Relaxed surfaces of CsTaS3 (P63/mmc)

Miller indices refer to the conventional cell with roughly a = 7.2 Å, c = 5.9 Å. A slab's termination, or an adsorbate's site, needn't be the most stable one. Unless it was free, the lattice is the bulk crystal's, which may come from another functional.

A (11-21) slab (8 Cs, 24 S and 8 Ta atoms), relaxed in r2SCAN+rVV10 with the first 14 atoms held:
40
Lattice="9.3699 0 0 0.9277 9.3238 0 0 0 28.7612" pbc="T T F"
S 9.362 7.157 12.73
Cs 7.491 3.955 12.833
S 3.176 8.721 12.833
S 4.119 2.41 12.936
Ta 1.871 1.694 13.607
S 8.992 0.978 14.277
S 1.493 3.991 14.381
Cs 6.548 8.757 14.381
S 4.677 5.554 14.484
Ta 3.742 3.388 15.154
S 2.806 1.221 15.825
S 5.99 2.785 15.928
Cs 1.863 7.343 15.928
S 7.861 5.798 16.032
S 7.282 7.974 8.232
Cs 8.192 2.004 8.36
S 5.341 4.378 8.4
Ta 6.7 5.97 9.199
S 8.8 5.251 9.722
S 1.303 8.355 9.754
Cs 3.813 0.592 9.944
Ta 8.609 7.759 10.615
S 7.071 0.601 11.247
S 6.123 6.809 11.235
S 0.944 2.18 11.314
Cs 2.818 5.359 11.367
Ta 0.09 0.102 12.13
Ta 5.548 5.033 16.636
Cs 9.401 2.907 17.437
S 3.382 4.381 17.401
S 5.264 7.357 17.544
S 8.428 9.029 17.541
Ta 7.383 6.627 18.276
S 6.612 4.551 18.926
Cs 4.685 1.389 19.025
S 9.751 6.213 19.144
S 1.338 0.163 19.344
Ta 9.673 8.489 19.373
S 6.907 7.786 20.454
S 8.404 9.01 21.265

A (11-21) slab (8 Cs, 24 S and 8 Ta atoms), relaxed in r2SCAN+rVV10 with the first 15 atoms held:
40
Lattice="9.3699 0 0 0.9277 9.3238 0 0 0 28.6578" pbc="T T F"
Ta 0 0 12.059
S 9.362 7.157 12.73
Cs 7.491 3.955 12.833
S 3.176 8.721 12.833
S 4.119 2.41 12.936
Ta 1.871 1.694 13.607
S 8.992 0.978 14.277
S 1.493 3.991 14.381
Cs 6.548 8.757 14.381
S 4.677 5.554 14.484
Ta 3.742 3.388 15.154
S 2.806 1.221 15.825
S 5.99 2.785 15.928
Cs 1.863 7.343 15.928
S 7.861 5.798 16.032
S 7.742 7.724 8.136
S 4.136 7.071 8.217
Cs 8.589 1.901 8.289
S 5.964 4.022 8.806
Ta 6.058 6.283 8.941
Cs 4.017 0.76 9.856
S 9.18 5.113 9.88
S 1.474 8.316 9.856
Ta 8.775 7.241 10.345
S 7.267 0.545 11.171
S 6.339 6.93 11.157
Cs 2.988 5.4 11.344
S 1.032 2.173 11.39
Ta 5.569 5.038 16.619
S 3.414 4.383 17.41
S 8.531 9.072 17.405
Cs 9.402 2.883 17.484
S 5.301 7.382 17.549
Ta 7.398 6.613 18.27
S 9.903 6.292 18.904
Cs 4.451 1.297 19.046
S 6.63 4.589 18.98
Ta 9.413 8.474 19.409
S 0.722 0.521 20.106
S 7.379 8.011 20.418

A (30-31) slab (12 Cs, 36 S and 12 Ta atoms), relaxed in r2SCAN+rVV10 with the first 23 atoms held:
60
Lattice="7.2619 0 0 3.6309 18.8439 0 0 0 29.2248" pbc="T T F"
S 7.262 7.63 12.274
Ta 7.262 2.791 12.636
S 3.631 16.796 12.998
S 1.694 1.069 13.064
S 5.568 1.069 13.064
Cs 7.262 16.749 13.13
Ta 7.262 5.582 13.624
Cs 3.631 13.258 14.118
S 5.568 10.094 14.184
S 8.956 10.094 14.184
S 7.262 13.212 14.25
Ta 7.262 8.372 14.612
S 7.262 3.533 14.974
S 1.694 6.651 15.04
S 5.568 6.651 15.04
Cs 3.631 3.487 15.106
Ta 7.262 11.163 15.6
Cs 3.631 18.84 16.095
S 5.568 15.676 16.161
S 8.956 15.676 16.161
S 7.262 18.793 16.227
Ta 7.262 13.954 16.589
S 7.262 9.115 16.951
S 3.631 14.976 8.275
Cs 7.262 15.427 8.394
S 3.631 11.17 9.605
Ta 3.631 13.377 9.921
S 7.262 2.017 10.235
S 5.343 17.717 10.174
S 9.181 17.717 10.174
Cs 3.631 2.128 10.335
Ta 3.631 16.265 10.74
S 5.363 14.214 11.15
S 9.161 14.214 11.15
Cs 7.262 11.112 11.276
Ta 7.262 0.151 11.662
S 1.695 4.492 12.188
S 5.567 4.492 12.188
Cs 3.631 7.639 12.267
S 5.568 12.266 17.027
S 8.956 12.266 17.027
Cs 3.631 9.197 17.128
Ta 7.262 16.596 17.64
Cs 7.262 5.543 17.982
S 3.631 5.723 18.047
S 1.968 2.465 18.291
S 5.294 2.465 18.291
Ta 3.631 0.558 18.436
Cs 3.631 14.657 18.952
S 7.262 14.7 18.997
S 5.56 17.862 19.015
S 8.963 17.862 19.015
Ta 3.631 3.258 19.783
Ta 3.631 6.237 20.221
S 2.59 8.382 20.661
S 4.671 8.382 20.661
S 1.936 4.791 20.891
S 5.326 4.791 20.891
Cs 7.262 1.496 21.022
S 3.631 1.439 21.107

A (20-21) slab (8 Cs, 24 S and 8 Ta atoms), relaxed in r2SCAN+rVV10 with the first 11 atoms held:
40
Lattice="7.2619 0 0 3.6309 13.4086 0 0 0 27.4268" pbc="T T F"
Ta 7.262 5.229 12.525
S 7.262 3.005 13.559
Cs 3.631 2.939 13.682
S 5.568 9.61 13.744
S 8.956 9.61 13.744
Ta 7.262 7.844 13.914
S 1.694 6.078 14.083
S 5.568 6.078 14.083
Cs 3.631 12.75 14.145
S 7.262 12.684 14.269
Ta 7.262 10.459 15.302
S 2.583 8.735 7.971
S 4.679 8.735 7.971
S 5.325 12.321 8.258
S 9.199 12.321 8.258
Cs 3.631 2.106 8.588
S 7.262 2.2 8.612
Ta 3.631 10.786 8.686
Ta 7.262 0.188 9.688
S 1.709 4.327 10.935
S 5.553 4.327 10.935
S 3.631 11.015 10.927
Cs 7.262 11.078 10.946
S 1.681 0.787 11.246
S 5.581 0.787 11.246
Ta 7.262 2.713 11.202
Cs 3.631 7.418 11.267
S 7.262 7.427 11.486
Cs 3.631 8.148 16.306
S 7.262 8.267 16.382
S 1.896 1.587 16.465
S 5.366 1.587 16.465
Ta 7.262 12.93 16.615
Cs 7.262 4.667 16.819
S 5.551 11.383 16.944
S 8.973 11.383 16.944
Ta 3.631 2.24 17.798
S 3.631 4.387 18.413
Cs 3.631 13.384 19.022
S 3.631 0.424 19.207

A (10-11) slab (6 Cs, 18 S and 6 Ta atoms), relaxed in r2SCAN+rVV10 with the first 10 atoms held:
30
Lattice="7.2619 0 0 3.6309 8.6378 0 0 0 27.9241" pbc="T T F"
Cs 3.631 2.541 12.501
S 7.262 2.439 12.597
Ta 0 0 12.86
S 3.631 6.199 13.124
Cs 7.262 6.097 13.22
S 1.694 0.303 14.609
S 5.568 0.303 14.609
Ta 7.262 2.029 15.016
S 1.694 3.756 15.423
S 5.568 3.756 15.423
S 3.631 2.752 7.562
S 3.631 6.812 8.052
Cs 7.262 7.312 8.325
Ta 3.631 4.626 8.791
Cs 7.262 2.051 9.016
S 5.369 4.798 10.261
S 9.155 4.798 10.261
Ta 3.631 6.739 10.836
S 5.346 8.336 11.009
S 9.178 8.336 11.009
Cs 3.631 6.647 16.788
S 7.262 6.64 16.779
Ta 7.262 3.924 17.136
S 7.262 1.63 17.517
Cs 3.631 1.64 17.761
S 5.564 4.585 18.895
S 8.959 4.585 18.895
Ta 7.262 6.183 19.004
S 6.209 7.893 20.309
S 8.315 7.893 20.309

A (11-22) slab (10 Cs, 30 S and 10 Ta atoms), relaxed in r2SCAN+rVV10 with the first 14 atoms held:
50
Lattice="9.3699 0 0 0 12.5779 0 0 0 27.8525" pbc="T T F"
Cs 5.62 2.096 12.779
Cs 0.935 4.193 12.779
S 5.62 8.245 12.779
S 0.935 10.622 12.779
S 8.992 0.978 13.85
S 4.307 5.311 13.85
Ta 1.871 0 13.926
Ta 6.556 6.289 13.926
S 8.804 7.267 14.003
S 4.119 11.6 14.003
S 2.806 1.956 15.074
S 7.491 4.333 15.074
Cs 2.806 8.385 15.074
Cs 7.491 10.482 15.074
S 6.043 0.268 8.038
S 3.814 7.2 7.962
Cs 6.612 4.046 8.279
S 0.538 5.561 8.928
S 0.296 11.584 9.317
S 5.364 7.267 9.391
Ta 7.637 0.067 9.573
Ta 2.573 6.066 9.601
Cs 3.807 10.6 10.302
S 3.761 4.287 10.414
S 8.403 2.026 10.474
Cs 8.513 8.459 10.638
S 2.495 7.399 11.457
S 7.022 11.626 11.527
S 2.313 1.007 11.669
S 6.993 5.298 11.675
Ta 4.846 6.277 11.731
Ta 0.194 0.034 11.758
Ta 8.265 6.301 16.121
Ta 3.548 12.544 16.095
S 6.119 7.28 16.177
S 1.428 11.57 16.183
S 6.09 0.952 16.325
S 1.247 5.179 16.396
Cs 4.599 4.119 17.215
S 9.351 8.291 17.438
S 4.708 10.552 17.379
Cs 9.305 1.978 17.551
Ta 1.169 6.512 18.252
Ta 5.475 12.511 18.28
S 3.446 0.993 18.536
S 7.748 5.31 18.462
S 3.204 7.017 18.925
Cs 6.5 8.532 19.573
S 7.068 12.309 19.815
S 9.298 5.378 19.891

A (10-10) slab (4 Cs, 12 S and 4 Ta atoms), relaxed in r2SCAN+rVV10 with the first 8 atoms held:
20
Lattice="5.9211 0 0 0 7.2619 0 0 0 26.8616" pbc="T T F"
S 1.48 1.694 11.264
S 1.48 5.568 11.264
S 4.441 0 12.243
Cs 4.441 3.631 12.383
Cs 1.48 0 14.479
S 1.48 3.631 14.619
S 4.441 1.937 15.597
S 4.441 5.325 15.597
S 1.48 0 8.332
Cs 1.48 3.631 8.338
S 4.441 1.695 9.298
S 4.441 5.567 9.298
Ta 2.963 0 10.277
Ta 5.918 0 10.277
Ta 0.003 3.631 16.585
Ta 2.958 3.631 16.585
S 1.48 1.936 17.563
S 1.48 5.326 17.563
Cs 4.441 0 18.524
S 4.441 3.631 18.53
